Relaxed structures from a DFT study of these cases:
- bis(tert-butylimido)bis(dimethylamido)molybdenum adsorbed on a full inhibitor layer of acetic acid (bound by AcOH + NH2* → C2H3O2* + NH3; 4.3 per nm²) on amorphous Si3N4 with 4.3 NH2 and 4.3 NH per nm²
- the reaction N-H* + Mo(NtBu)2(NMe2)2 → N-Mo(NtBu)2(NMe2)* + HNMe2 (Mo(NtBu)2(NMe2)2 = bis(tert-butylimido)bis(dimethylamido)molybdenum) at a full inhibitor layer of acetic acid (bound by AcOH + NH2* → C2H3O2* + NH3; 4.3 per nm²) on amorphous Si3N4 with 4.3 NH2 and 4.3 NH per nm²
- the reaction [C2H3O2]* + Mo(NtBu)2(NMe2)2 → NMe2* + [C2H3O2]Mo(NtBu)2(NMe2) (Mo(NtBu)2(NMe2)2 = bis(tert-butylimido)bis(dimethylamido)molybdenum) at a full inhibitor layer of acetic acid (bound by AcOH + NH2* → C2H3O2* + NH3; 4.3 per nm²) on amorphous Si3N4 with 4.3 NH2 and 4.3 NH per nm²
- bis(tert-butylimido)bis(dimethylamido)molybdenum adsorbed on a full inhibitor layer of acetic acid (bound by AcOH + NH2* → C2H3O2* + NH3; 4.3 per nm²), less one molecule per cell, on amorphous Si3N4 with 4.3 NH2 and 4.3 NH per nm²
- the reaction N-H* + Mo(NtBu)2(NMe2)2 → N-Mo(NtBu)2(NMe2)* + HNMe2 (Mo(NtBu)2(NMe2)2 = bis(tert-butylimido)bis(dimethylamido)molybdenum) at a full inhibitor layer of acetic acid (bound by AcOH + NH2* → C2H3O2* + NH3; 4.3 per nm²), less one molecule per cell, on amorphous Si3N4 with 4.3 NH2 and 4.3 NH per nm²
- the reaction [C2H3O2]* + Mo(NtBu)2(NMe2)2 → NMe2* + [C2H3O2]Mo(NtBu)2(NMe2) (Mo(NtBu)2(NMe2)2 = bis(tert-butylimido)bis(dimethylamido)molybdenum) at a full inhibitor layer of acetic acid (bound by AcOH + NH2* → C2H3O2* + NH3; 4.3 per nm²), less one molecule per cell, on amorphous Si3N4 with 4.3 NH2 and 4.3 NH per nm²

They can include metastable forms and reference structures, such as a clean host or a free molecule. Learned potentials proposed many of the starting structures, and made any amorphous part.

A slab (C20H62MoN46O8Si31), relaxed in r2SCAN+rVV10 with the first 39 atoms held:
168
Lattice="10.7284 0 0 0.5929 10.8538 0 0 0 30" pbc="T T F"
H 2.188 4.547 6
H 5.754 2.33 6.18
H 10.494 4.261 6.169
H 3.997 7.335 6.398
H 6.981 8.052 6.418
H 3.483 2.948 6.589
H 6.258 10.457 6.727
H 5.228 4.859 6.786
Si 1.007 4.577 6.898
H 1.956 8.568 7.009
H 10.335 1.802 7.178
N 3.734 6.919 7.282
Si 5.192 1.868 7.478
N 3.711 2.662 7.536
N 8.811 6.255 7.483
H 2.967 10.382 7.474
N 5.474 0.144 7.553
H 8.732 0.884 7.606
H 11.187 8.916 7.608
N 0.959 6.191 7.706
Si 7.428 7.49 7.714
N 8.138 0.096 7.828
Si 4.791 5.75 7.882
Si 2.231 7.385 7.867
N 10.335 8.554 8.019
N 1.193 3.546 8.275
Si 10.277 6.88 8.401
N 3.258 10.443 8.433
Si 10.619 2.415 8.501
N 6.178 6.616 8.522
Si 6.697 0.455 8.707
N 6.376 2.136 8.839
Si 2.889 3.427 8.774
Si 9.291 9.658 8.783
Si 8.696 4.95 8.914
N 7.897 8.588 8.904
N 9.094 3.269 8.985
N 3.942 4.813 9.137
N 2.371 7.853 9.543
Si 2.258 0.795 9.617
N 0.538 1.146 9.574
Si 3.477 9.262 9.637
Si 7.489 3.032 9.842
N 9.801 5.959 9.782
N 7.274 4.742 9.892
N 3.089 2.26 9.986
N 4.975 8.642 10.026
Si 6.634 8.919 10.032
Si 6.42 6.2 10.213
N 7.107 10.528 10.34
N 9.647 10.521 10.315
Si 3.937 5.087 10.831
N 3.403 10.558 10.814
Si 10.519 0.277 10.914
Si 1.968 7.066 11.102
N 7.04 7.589 11.079
N 5.011 6.29 11.242
N 2.306 5.339 11.27
Si 10.041 5.744 11.443
N 7.747 2.462 11.474
Si 8.43 10.315 11.505
Si 3.666 2.45 11.604
N 4.664 3.791 11.638
Si 4.699 7.944 11.636
N 0.948 9.691 11.634
N 11.11 7.055 11.73
N 10.526 4.1 11.786
N 3.031 7.995 12.143
N 4.735 1.25 12.177
N 10.467 1.371 12.292
Si 9.403 2.789 12.312
Si 1.441 4.224 12.302
Si 4.355 10.707 12.27
Si 10.637 8.556 12.43
N 8.955 8.842 12.368
Si 6.434 1.7 12.497
N 2.22 2.694 12.541
N 8.741 6.023 12.511
Si 7.933 7.487 12.5
H 4.89 4.1 12.581
N 5.257 9.283 12.614
N 7.386 0.355 12.886
Si 2.131 9.359 12.85
Si 1.27 1.41 13.218
H 8.52 5.325 13.214
N 2.912 10.841 13.324
H 5.595 9.173 13.561
H 7.805 10.656 13.714
O 6.22 2.668 13.871
N 8.989 3.251 13.892
O 1.298 4.893 13.855
O 7.001 7.586 13.896
N 0.869 8.757 13.876
H 8.047 3.344 14.234
O 3.506 5.091 14.19
H 9.652 3.795 14.425
C 2.371 5.122 14.625
H 0.986 8.048 14.586
O 0.935 1.945 14.745
O 7.142 5.532 14.818
C 6.668 6.64 14.806
H 9.121 0.878 14.905
C 5.722 2.094 15
O 5.541 0.9 15.089
H 4.665 7.079 15.249
H 10.951 10.541 15.25
H 9.543 7.251 15.375
C 9.872 0.583 15.644
H 4.796 3.87 15.684
C 0.104 1.713 15.79
C 5.631 7.134 15.76
C 2.008 5.388 16.043
H 5.809 8.171 16.044
C 5.452 3.09 16.075
H 1.212 6.133 16.123
H 3.022 8.599 16.08
H 2.214 10.168 16.139
H 9.544 5.074 16.319
H 6.385 3.586 16.352
C 9.457 7.717 16.371
H 10.004 8.659 16.363
H 3.955 10.076 16.412
H 1.594 4.467 16.471
H 8.39 7.943 16.529
H 9.398 0.382 16.602
H 2.876 5.709 16.612
H 5.594 6.491 16.636
C 3.003 9.568 16.588
O 0.18 2.432 16.756
H 5.01 2.593 16.934
C 9.383 5.51 17.316
N 9.969 6.833 17.393
H 8.295 5.545 17.474
H 9.828 4.844 18.052
C 2.747 9.373 18.086
H 3.898 7.55 18.214
N 1.47 8.724 18.261
H 1.283 0.495 18.354
H 3.029 0.423 18.64
H 3.07 4.389 18.557
H 4.833 9.015 18.584
C 3.862 8.526 18.701
C 2.679 10.742 18.776
Mo 11.12 7.462 18.866
H 0.85 3.4 19.212
H 3.82 5.658 19.547
C 3.222 4.746 19.576
N 1.143 6.035 19.556
H 10.477 10.304 19.738
H 3.674 8.366 19.765
H 2.497 10.617 19.846
H 3.778 3.983 20.127
C 1.033 3.726 20.238
C 1.874 5.01 20.255
N 10.04 8.323 20.264
H 8.848 10.056 20.4
C 9.901 9.75 20.476
H 10.8 3.898 20.725
H 1.552 2.924 20.768
H 9.435 6.482 21.069
H 8.244 7.786 21.23
C 9.317 7.55 21.253
H 10.252 10.034 21.48
C 2.102 5.478 21.698
H 2.696 6.394 21.707
H 1.147 5.683 22.185
H 2.629 4.711 22.269
H 9.681 7.766 22.269

A slab (C20H62MoN46O8Si31), relaxed in r2SCAN+rVV10 with the first 39 atoms held:
168
Lattice="10.7284 0 0 0.5929 10.8538 0 0 0 30" pbc="T T F"
H 2.188 4.547 6
H 5.754 2.33 6.18
H 10.494 4.261 6.169
H 3.997 7.335 6.398
H 6.981 8.052 6.418
H 3.483 2.948 6.589
H 6.258 10.457 6.727
H 5.228 4.859 6.786
Si 1.007 4.577 6.898
H 1.956 8.568 7.009
H 10.335 1.802 7.178
N 3.734 6.919 7.282
Si 5.192 1.868 7.478
N 3.711 2.662 7.536
N 8.811 6.255 7.483
H 2.967 10.382 7.474
N 5.474 0.144 7.553
H 8.732 0.884 7.606
H 11.187 8.916 7.608
N 0.959 6.191 7.706
Si 7.428 7.49 7.714
N 8.138 0.096 7.828
Si 4.791 5.75 7.882
Si 2.231 7.385 7.867
N 10.335 8.554 8.019
N 1.193 3.546 8.275
Si 10.277 6.88 8.401
N 3.258 10.443 8.433
Si 10.619 2.415 8.501
N 6.178 6.616 8.522
Si 6.697 0.455 8.707
N 6.376 2.136 8.839
Si 2.889 3.427 8.774
Si 9.291 9.658 8.783
Si 8.696 4.95 8.914
N 7.897 8.588 8.904
N 9.094 3.269 8.985
N 3.942 4.813 9.137
N 2.371 7.853 9.543
Si 2.258 0.795 9.615
N 0.537 1.138 9.564
Si 3.48 9.263 9.638
Si 7.495 3.032 9.831
N 9.804 5.958 9.783
N 7.271 4.74 9.885
N 3.081 2.263 9.992
N 4.977 8.645 10.034
Si 6.638 8.918 10.037
Si 6.421 6.199 10.214
N 7.107 10.53 10.346
N 9.646 10.509 10.319
Si 3.931 5.092 10.828
N 3.405 10.561 10.814
Si 10.522 0.263 10.903
Si 1.959 7.075 11.106
N 7.044 7.587 11.081
N 5.008 6.291 11.237
N 2.299 5.344 11.274
N 7.769 2.448 11.445
Si 10.03 5.748 11.446
Si 8.428 10.322 11.518
Si 3.665 2.452 11.61
N 4.658 3.793 11.625
Si 4.698 7.941 11.643
N 0.95 9.681 11.634
N 11.102 7.057 11.746
N 10.521 4.108 11.806
N 4.738 1.255 12.185
N 3.028 7.996 12.151
N 10.481 1.362 12.269
Si 9.414 2.773 12.294
Si 1.44 4.228 12.304
Si 4.364 10.705 12.266
Si 10.628 8.564 12.444
N 8.945 8.847 12.385
Si 6.442 1.724 12.476
N 8.712 6 12.492
Si 7.929 7.479 12.508
N 2.215 2.701 12.551
H 4.919 4.097 12.56
N 5.265 9.28 12.619
N 7.392 0.384 12.896
Si 2.127 9.359 12.86
Si 1.277 1.395 13.195
H 8.599 5.328 13.25
N 2.923 10.839 13.322
H 5.543 9.144 13.583
H 7.829 10.7 13.737
O 6.249 2.797 13.761
N 9.002 3.302 13.868
O 1.312 4.904 13.873
O 6.954 7.507 13.871
N 0.856 8.784 13.891
O 3.515 5.245 14.112
H 9.783 3.677 14.388
H 8.433 2.728 14.469
C 2.387 5.317 14.553
H 0.948 8.086 14.614
O 0.721 1.784 14.728
C 5.845 2.335 14.968
C 7.053 6.795 15.024
O 5.678 1.156 15.181
H 4.967 6.557 15.246
O 8.035 6.162 15.327
H 4.878 4.089 15.617
C 1.412 2.34 15.738
O 2.603 2.538 15.713
C 5.813 6.925 15.833
H 8.077 9.108 15.76
H 9.375 10.308 15.765
C 2.066 5.857 15.915
C 5.688 3.438 15.955
H 6.6 4.04 15.972
H 1.004 6.058 16.04
H 2.653 6.758 16.1
H 5.639 7.978 16.055
H 5.038 10.035 16.157
H 3.442 10.763 16.188
C 8.552 9.892 16.355
H 3.608 9.028 16.52
H 7.813 10.672 16.543
H 10.706 3.634 16.611
H 2.38 5.11 16.648
C 4.071 10.008 16.662
H 5.908 6.383 16.768
H 9.623 7.403 16.804
H 10.934 8.608 16.814
C 0.51 2.715 16.877
H 5.458 3.036 16.937
H 10.485 1.947 17.048
C 10.094 8.2 17.383
C 9.078 9.314 17.672
H 1.093 2.897 17.777
H 5.31 0.798 17.865
H 3.732 1.596 17.866
H 10.608 10.819 17.933
H 7.072 4.872 18.214
C 4.244 10.303 18.154
C 4.328 0.812 18.338
H 10.474 7.781 18.318
H 1.643 0.227 18.398
H 4.675 5.227 18.408
N 8.003 8.768 18.457
C 9.753 10.424 18.487
H 8.455 0.38 18.685
H 2.375 9.341 18.708
N 5.054 9.286 18.779
C 2.87 10.306 18.836
H 8.186 5.994 19.012
C 7.214 5.51 19.099
N 6.159 6.499 19.2
C 4.848 5.891 19.27
H 4.073 6.656 19.281
Mo 6.502 8.437 19.311
H 4.448 1.033 19.401
H 10.115 10.035 19.44
H 2.97 10.504 19.905
H 7.227 4.852 19.98
H 4.741 5.277 20.177
H 8.845 8.566 21.151
N 6.795 9.008 21.172
H 4.818 9.599 21.524
C 8.088 8.966 21.823
C 5.772 9.546 22.044
H 8.403 9.972 22.139
H 6.041 10.556 22.388
H 8.057 8.334 22.722
H 5.645 8.92 22.938

A slab (C20H62MoN46O8Si31), relaxed in r2SCAN+rVV10 with the first 39 atoms held:
168
Lattice="10.7284 0 0 0.5929 10.8538 0 0 0 30" pbc="T T F"
H 2.188 4.547 6
H 5.754 2.33 6.18
H 10.494 4.261 6.169
H 3.997 7.335 6.398
H 6.981 8.052 6.418
H 3.483 2.948 6.589
H 6.258 10.457 6.727
H 5.228 4.859 6.786
Si 1.007 4.577 6.898
H 1.956 8.568 7.009
H 10.335 1.802 7.178
N 3.734 6.919 7.282
Si 5.192 1.868 7.478
N 3.711 2.662 7.536
N 8.811 6.255 7.483
H 2.967 10.382 7.474
N 5.474 0.144 7.553
H 8.732 0.884 7.606
H 11.187 8.916 7.608
N 0.959 6.191 7.706
Si 7.428 7.49 7.714
N 8.138 0.096 7.828
Si 4.791 5.75 7.882
Si 2.231 7.385 7.867
N 10.335 8.554 8.019
N 1.193 3.546 8.275
Si 10.277 6.88 8.401
N 3.258 10.443 8.433
Si 10.619 2.415 8.501
N 6.178 6.616 8.522
Si 6.697 0.455 8.707
N 6.376 2.136 8.839
Si 2.889 3.427 8.774
Si 9.291 9.658 8.783
Si 8.696 4.95 8.914
N 7.897 8.588 8.904
N 9.094 3.269 8.985
N 3.942 4.813 9.137
N 2.371 7.853 9.543
Si 2.258 0.795 9.617
N 0.538 1.146 9.573
Si 3.478 9.262 9.637
Si 7.489 3.032 9.841
N 9.8 5.959 9.782
N 7.274 4.742 9.892
N 3.089 2.26 9.986
N 4.976 8.642 10.026
Si 6.634 8.919 10.032
Si 6.42 6.2 10.213
N 7.107 10.529 10.339
N 9.647 10.522 10.314
Si 3.937 5.087 10.831
N 3.404 10.559 10.814
Si 10.518 0.278 10.913
Si 1.969 7.066 11.101
N 7.039 7.589 11.081
N 5.011 6.29 11.242
N 2.307 5.339 11.271
Si 10.041 5.745 11.443
N 7.747 2.462 11.473
Si 8.43 10.316 11.504
Si 3.665 2.45 11.604
N 4.664 3.791 11.637
Si 4.699 7.944 11.636
N 0.947 9.692 11.633
N 11.111 7.056 11.729
N 10.528 4.103 11.787
N 3.031 7.996 12.143
N 4.735 1.251 12.177
N 10.465 1.372 12.289
Si 9.404 2.792 12.31
Si 1.443 4.226 12.304
Si 4.355 10.707 12.269
Si 10.637 8.557 12.429
N 8.956 8.844 12.366
Si 6.434 1.701 12.497
N 2.219 2.694 12.54
N 8.741 6.023 12.51
Si 7.934 7.488 12.501
H 4.889 4.099 12.581
N 5.257 9.283 12.615
Si 2.131 9.359 12.849
N 7.385 0.355 12.886
Si 1.268 1.409 13.215
H 8.533 5.329 13.222
N 2.912 10.842 13.322
H 5.595 9.172 13.561
H 7.799 10.653 13.711
O 6.223 2.669 13.871
N 8.989 3.261 13.886
O 1.306 4.891 13.858
O 7.005 7.588 13.898
N 0.87 8.757 13.874
H 8.05 3.33 14.24
O 3.515 5.085 14.189
H 9.654 3.789 14.433
C 2.381 5.112 14.628
H 0.989 8.044 14.58
O 0.926 1.939 14.741
H 9.119 0.847 14.842
C 6.695 6.654 14.829
O 7.193 5.557 14.863
C 5.729 2.097 15.004
O 5.54 0.905 15.093
H 4.684 7.054 15.267
H 10.946 10.534 15.263
H 9.565 7.293 15.423
C 9.846 0.582 15.614
H 4.824 3.881 15.696
C 10.791 1.725 15.764
C 5.649 7.146 15.775
H 5.802 8.193 16.033
C 5.477 3.096 16.081
C 2.024 5.361 16.051
H 1.233 6.108 16.145
H 3.056 8.621 16.09
H 2.2 10.165 16.093
H 6.416 3.584 16.35
H 9.589 5.118 16.352
C 9.488 7.752 16.423
H 10.023 8.701 16.413
H 3.946 10.139 16.351
H 1.61 4.435 16.466
H 9.339 0.404 16.56
H 2.897 5.672 16.619
H 8.421 7.963 16.597
C 3.012 9.609 16.558
O 10.832 2.464 16.716
H 5.631 6.524 16.667
H 5.038 2.603 16.944
C 9.456 5.54 17.359
N 10.028 6.869 17.432
H 8.373 5.558 17.552
H 9.932 4.871 18.073
C 2.776 9.468 18.064
H 1.24 0.566 18.265
H 3.992 7.693 18.269
N 1.525 8.781 18.279
H 2.99 0.574 18.53
H 4.878 9.209 18.545
C 2.071 0.007 18.699
H 3.544 4.985 18.701
C 3.928 8.691 18.704
H 1.424 3.544 18.751
Mo 0.465 7.51 18.891
N 1.232 6.088 19.574
C 1.394 3.695 19.831
C 3.464 5.107 19.782
H 3.76 8.584 19.778
H 10.552 10.355 19.794
H 2.499 10.772 19.775
H 3.909 6.063 20.059
H 0.352 3.633 20.151
C 1.996 5.051 20.217
H 1.951 2.885 20.309
H 4.031 4.305 20.261
N 10.12 8.367 20.297
C 9.993 9.79 20.537
H 8.94 10.102 20.491
H 9.513 6.519 21.089
C 9.401 7.586 21.283
H 8.329 7.825 21.268
H 10.368 10.054 21.537
C 1.901 5.256 21.735
H 2.297 6.236 22.009
H 0.862 5.201 22.06
H 2.472 4.486 22.259
H 9.772 7.793 22.298

A slab (C8H32N42O8Si31), relaxed in r2SCAN+rVV10 with the first 39 atoms held:
121
Lattice="10.7284 0 0 0.5929 10.8538 0 0 0 25" pbc="T T F"
H 2.188 4.547 6
H 5.754 2.33 6.18
H 10.494 4.261 6.169
H 3.997 7.335 6.398
H 6.981 8.052 6.418
H 3.483 2.948 6.589
H 6.258 10.457 6.727
H 5.228 4.859 6.786
Si 1.007 4.577 6.898
H 1.956 8.568 7.009
H 10.335 1.802 7.179
N 3.734 6.919 7.282
Si 5.192 1.868 7.478
N 3.711 2.662 7.536
N 8.811 6.255 7.483
H 2.967 10.382 7.474
N 5.474 0.144 7.553
H 8.732 0.884 7.606
H 11.187 8.916 7.608
N 0.959 6.191 7.706
Si 7.428 7.49 7.714
N 8.138 0.096 7.828
Si 4.791 5.75 7.882
Si 2.231 7.385 7.867
N 10.335 8.554 8.019
N 1.193 3.546 8.275
Si 10.277 6.88 8.401
N 3.258 10.443 8.433
Si 10.619 2.415 8.501
N 6.178 6.616 8.522
Si 6.697 0.455 8.707
N 6.376 2.136 8.839
Si 2.889 3.427 8.774
Si 9.291 9.658 8.783
Si 8.696 4.95 8.914
N 7.897 8.588 8.904
N 9.094 3.269 8.985
N 3.942 4.813 9.137
N 2.371 7.853 9.543
Si 2.258 0.795 9.617
N 0.538 1.145 9.573
Si 3.479 9.262 9.638
Si 7.491 3.031 9.839
N 9.798 5.961 9.781
N 7.273 4.741 9.889
N 3.088 2.261 9.988
N 4.977 8.643 10.027
Si 6.636 8.919 10.033
Si 6.422 6.199 10.213
N 7.107 10.529 10.341
N 9.648 10.519 10.316
Si 3.938 5.087 10.83
N 3.403 10.56 10.815
Si 10.519 0.277 10.914
Si 1.969 7.066 11.103
N 7.041 7.59 11.082
N 5.012 6.289 11.241
N 2.31 5.339 11.28
Si 10.037 5.744 11.439
N 7.752 2.46 11.467
Si 8.43 10.317 11.508
Si 3.664 2.449 11.606
N 4.661 3.792 11.639
Si 4.702 7.943 11.636
N 0.946 9.694 11.642
N 11.109 7.053 11.726
N 10.527 4.101 11.777
N 3.033 7.995 12.143
N 4.735 1.252 12.183
N 10.468 1.373 12.289
Si 9.407 2.794 12.309
Si 1.438 4.223 12.304
Si 4.355 10.706 12.271
Si 10.636 8.554 12.429
N 8.955 8.845 12.373
Si 6.436 1.708 12.489
N 2.22 2.695 12.545
N 8.727 6.012 12.5
Si 7.933 7.485 12.505
H 4.894 4.097 12.581
N 5.261 9.283 12.613
N 7.384 0.362 12.889
Si 2.13 9.353 12.855
Si 1.27 1.408 13.219
H 8.615 5.361 13.273
N 2.913 10.836 13.328
H 5.572 9.158 13.567
H 7.786 10.662 13.711
O 6.239 2.708 13.843
N 9.001 3.279 13.881
O 1.261 4.888 13.855
O 6.981 7.562 13.886
N 0.872 8.732 13.878
H 8.083 3.238 14.285
O 3.448 5.076 14.306
H 9.665 3.778 14.452
H 1.005 7.975 14.534
H 9.328 0.599 14.698
O 0.929 1.942 14.742
C 2.291 5.11 14.679
C 5.78 2.159 15.003
C 6.906 6.753 14.974
O 5.585 0.972 15.117
O 7.693 5.868 15.2
H 4.819 6.844 15.278
H 11.103 10.487 15.548
C 9.9 0.535 15.626
C 10.767 1.741 15.748
H 4.843 3.915 15.708
C 5.729 7.104 15.827
H 5.711 8.176 16.03
C 5.576 3.186 16.063
C 1.847 5.36 16.082
H 0.983 6.026 16.104
H 6.506 3.734 16.23
H 9.231 0.478 16.481
H 1.5 4.406 16.495
O 10.744 2.525 16.661
H 2.662 5.756 16.683
H 5.763 6.542 16.756
H 5.237 2.71 16.979

A slab (C8H32N42O8Si31), relaxed in r2SCAN+rVV10 with the first 39 atoms held:
121
Lattice="10.7284 0 0 0.5929 10.8538 0 0 0 25" pbc="T T F"
H 2.188 4.547 6
H 5.754 2.33 6.18
H 10.494 4.261 6.169
H 3.997 7.335 6.398
H 6.981 8.052 6.418
H 3.483 2.948 6.589
H 6.258 10.457 6.727
H 5.228 4.859 6.786
Si 1.007 4.577 6.898
H 1.956 8.568 7.009
H 10.335 1.802 7.179
N 3.734 6.919 7.282
Si 5.192 1.868 7.478
N 3.711 2.662 7.536
N 8.811 6.255 7.483
H 2.967 10.382 7.474
N 5.474 0.144 7.553
H 8.732 0.884 7.606
H 11.187 8.916 7.608
N 0.959 6.191 7.706
Si 7.428 7.49 7.714
N 8.138 0.096 7.828
Si 4.791 5.75 7.882
Si 2.231 7.385 7.867
N 10.335 8.554 8.019
N 1.193 3.546 8.275
Si 10.277 6.88 8.401
N 3.258 10.443 8.433
Si 10.619 2.415 8.501
N 6.178 6.616 8.522
Si 6.697 0.455 8.707
N 6.376 2.136 8.839
Si 2.889 3.427 8.774
Si 9.291 9.658 8.783
Si 8.696 4.95 8.914
N 7.897 8.588 8.904
N 9.094 3.269 8.985
N 3.942 4.813 9.137
N 2.371 7.853 9.543
Si 2.26 0.795 9.616
N 0.54 1.139 9.562
Si 3.483 9.261 9.634
Si 7.492 3.035 9.837
N 9.796 5.962 9.787
N 7.27 4.742 9.881
N 3.079 2.266 9.998
N 4.978 8.634 10.023
Si 6.637 8.918 10.034
Si 6.421 6.197 10.211
N 7.104 10.53 10.34
N 9.643 10.517 10.313
Si 3.934 5.09 10.83
N 3.417 10.56 10.81
Si 10.519 0.27 10.898
Si 1.966 7.07 11.105
N 7.051 7.583 11.077
N 5.013 6.289 11.24
N 2.308 5.341 11.285
Si 10.041 5.739 11.444
N 7.755 2.484 11.466
Si 8.425 10.318 11.511
Si 3.666 2.453 11.616
N 4.657 3.796 11.639
Si 4.698 7.94 11.637
N 0.961 9.686 11.614
N 11.11 7.053 11.743
N 10.525 4.101 11.804
N 3.033 7.996 12.146
N 4.742 1.261 12.196
N 10.482 1.364 12.267
Si 9.401 2.762 12.33
Si 1.438 4.23 12.32
Si 4.376 10.707 12.26
Si 10.642 8.567 12.426
N 8.962 8.848 12.367
Si 6.449 1.73 12.505
N 8.717 5.997 12.502
Si 7.945 7.487 12.494
N 2.225 2.702 12.573
H 4.903 4.103 12.577
N 5.263 9.279 12.605
Si 2.135 9.364 12.845
N 7.354 0.351 12.872
Si 1.268 1.389 13.19
N 2.932 10.841 13.316
H 8.78 5.514 13.393
H 5.685 9.182 13.517
O 6.222 2.774 13.815
H 7.987 10.776 13.782
N 8.948 3.033 13.939
O 1.314 4.924 13.87
O 7.002 7.573 13.884
N 0.864 8.795 13.872
H 8.184 3.645 14.172
O 3.508 5.16 14.286
C 2.349 5.284 14.632
H 0.966 8.114 14.609
O 0.712 1.795 14.697
H 9.638 2.976 14.674
C 5.967 2.262 15.04
C 6.977 6.798 14.99
O 5.804 1.078 15.228
H 3.279 2.507 15.16
O 7.783 5.925 15.21
H 4.904 6.924 15.349
H 2.971 0.911 15.799
C 1.295 2.238 15.835
H 5.197 4.087 15.803
H 0.96 6.317 15.908
C 5.831 7.159 15.879
C 2.759 1.969 15.958
C 1.921 5.808 15.969
C 5.919 3.319 16.093
H 5.84 8.231 16.087
H 6.892 3.811 16.162
H 2.689 6.451 16.392
H 1.768 4.951 16.632
O 0.623 2.814 16.65
H 5.88 6.593 16.805
H 3.121 2.297 16.928
H 5.655 2.877 17.05

A slab (C8H32N42O8Si31), relaxed in r2SCAN+rVV10 with the first 39 atoms held:
121
Lattice="10.7284 0 0 0.5929 10.8538 0 0 0 25" pbc="T T F"
H 2.188 4.547 6
H 5.754 2.33 6.18
H 10.494 4.261 6.169
H 3.997 7.335 6.398
H 6.981 8.052 6.418
H 3.483 2.948 6.589
H 6.258 10.457 6.727
H 5.228 4.859 6.786
Si 1.007 4.577 6.898
H 1.956 8.568 7.009
H 10.335 1.802 7.179
N 3.734 6.919 7.282
Si 5.192 1.868 7.478
N 3.711 2.662 7.536
N 8.811 6.255 7.483
H 2.967 10.382 7.474
N 5.474 0.144 7.553
H 8.732 0.884 7.606
H 11.187 8.916 7.608
N 0.959 6.191 7.706
Si 7.428 7.49 7.714
N 8.138 0.096 7.828
Si 4.791 5.75 7.882
Si 2.231 7.385 7.867
N 10.335 8.554 8.019
N 1.193 3.546 8.275
Si 10.277 6.88 8.401
N 3.258 10.443 8.433
Si 10.619 2.415 8.501
N 6.178 6.616 8.522
Si 6.697 0.455 8.707
N 6.376 2.136 8.839
Si 2.889 3.427 8.774
Si 9.291 9.658 8.783
Si 8.696 4.95 8.914
N 7.897 8.588 8.904
N 9.094 3.269 8.985
N 3.942 4.813 9.137
N 2.371 7.853 9.543
Si 2.259 0.795 9.615
N 0.539 1.139 9.559
Si 3.481 9.261 9.636
Si 7.491 3.034 9.839
N 9.798 5.961 9.788
N 7.27 4.742 9.883
N 3.079 2.264 9.995
N 4.977 8.637 10.029
Si 6.637 8.917 10.035
Si 6.423 6.199 10.213
N 7.101 10.53 10.34
N 9.639 10.517 10.314
Si 3.934 5.091 10.83
N 3.412 10.562 10.813
Si 10.521 0.261 10.89
Si 1.963 7.069 11.1
N 7.056 7.584 11.078
N 5.013 6.291 11.241
N 2.305 5.342 11.277
Si 10.042 5.741 11.449
N 7.75 2.479 11.468
Si 8.421 10.325 11.511
Si 3.663 2.452 11.612
N 4.656 3.795 11.639
Si 4.691 7.94 11.64
N 0.965 9.67 11.587
N 11.11 7.062 11.737
N 10.526 4.101 11.807
N 3.024 7.994 12.145
N 4.733 1.258 12.197
N 10.477 1.355 12.262
Si 9.399 2.763 12.332
Si 1.44 4.232 12.32
Si 4.366 10.705 12.264
Si 10.634 8.567 12.424
N 8.957 8.859 12.384
Si 6.44 1.729 12.504
N 8.722 6.004 12.508
Si 7.942 7.489 12.502
N 2.222 2.697 12.566
H 4.885 4.104 12.582
N 5.257 9.278 12.611
Si 2.128 9.358 12.841
N 7.355 0.358 12.877
Si 1.264 1.393 13.183
N 2.913 10.834 13.324
H 8.766 5.504 13.391
H 5.637 9.171 13.54
O 6.214 2.761 13.824
H 7.914 10.742 13.767
N 8.943 3.06 13.934
O 1.338 4.924 13.863
O 6.996 7.581 13.889
N 0.884 8.699 13.882
H 8.132 3.612 14.153
O 3.54 5.163 14.234
C 2.388 5.323 14.592
O 0.695 1.788 14.688
H 9.63 3.074 14.675
H 0.58 9.229 14.686
C 5.933 2.234 15.038
C 6.917 6.776 14.972
H 3.221 2.627 15.134
O 5.74 1.051 15.204
O 7.661 5.846 15.167
H 4.854 6.992 15.344
H 1.493 6.926 15.596
C 1.241 2.325 15.808
H 5.198 4.065 15.82
H 2.969 1.07 15.889
C 1.968 5.979 15.864
C 5.794 7.187 15.869
C 2.712 2.128 15.963
C 5.896 3.275 16.106
H 5.849 8.256 16.08
H 6.878 3.745 16.191
H 1.226 5.363 16.374
H 2.828 6.156 16.505
O 0.528 2.908 16.581
H 5.822 6.614 16.792
H 3.046 2.543 16.909
H 5.612 2.824 17.052
